Relaxed crystal structures

LuCo4As2 (P42/mnm), relaxed in r2SCAN:
{"group": "P4_2/mnm", "cell": {"a": 7.143, "c": 3.776}, "sites": [["Lu", "2a", 0, 0, 0], ["Co", "8i", 0.1496, 0.5863, 0], ["As", "4f", 0.2835, 0.2835, 0]]}

ZrFe4As2 (P42/mnm), relaxed in PBEsol:
{"group": "P4_2/mnm", "cell": {"a": 6.94, "c": 3.762}, "sites": [["Zr", "2a", 0, 0, 0], ["Fe", "8i", 0.1471, 0.5904, 0], ["As", "4f", 0.2849, 0.2849, 0]]}

TiFe4As2 (P42/mnm), relaxed in r2SCAN:
{"group": "P4_2/mnm", "cell": {"a": 6.955, "c": 3.929}, "sites": [["Ti", "2a", 0, 0, 0], ["Fe", "8i", 0.143, 0.6026, 0], ["As", "4f", 0.2917, 0.2917, 0]]}

ZrMn4As2 (P42/mnm), relaxed in r2SCAN:
{"group": "P4_2/mnm", "cell": {"a": 7.303, "c": 3.941}, "sites": [["Zr", "2a", 0, 0, 0], ["Mn", "8i", 0.15, 0.5953, 0], ["As", "4f", 0.2956, 0.2956, 0]]}

NbFe4As2 (P42/mnm), relaxed in r2SCAN:
{"group": "P4_2/mnm", "cell": {"a": 7.017, "c": 3.835}, "sites": [["Nb", "2a", 0, 0, 0], ["Fe", "8i", 0.1499, 0.5972, 0], ["As", "4f", 0.2926, 0.2926, 0]]}

TaFe4As2 (P42/mnm), relaxed in r2SCAN:
{"group": "P4_2/mnm", "cell": {"a": 6.932, "c": 3.877}, "sites": [["Ta", "2a", 0, 0, 0], ["Fe", "8i", 0.1499, 0.5986, 0], ["As", "4f", 0.2903, 0.2903, 0]]}

ZrCr4As2 (P42/mnm), relaxed in r2SCAN:
{"group": "P4_2/mnm", "cell": {"a": 7.681, "c": 3.746}, "sites": [["Zr", "2a", 0, 0, 0], ["Cr", "8i", 0.1542, 0.5871, 0], ["As", "4f", 0.2972, 0.2972, 0]]}

ZrMn4As2 (P42/mnm), relaxed in PBEsol:
{"group": "P4_2/mnm", "cell": {"a": 6.993, "c": 3.774}, "sites": [["Zr", "2a", 0, 0, 0], ["Mn", "8i", 0.1458, 0.5883, 0], ["As", "4f", 0.2859, 0.2859, 0]]}
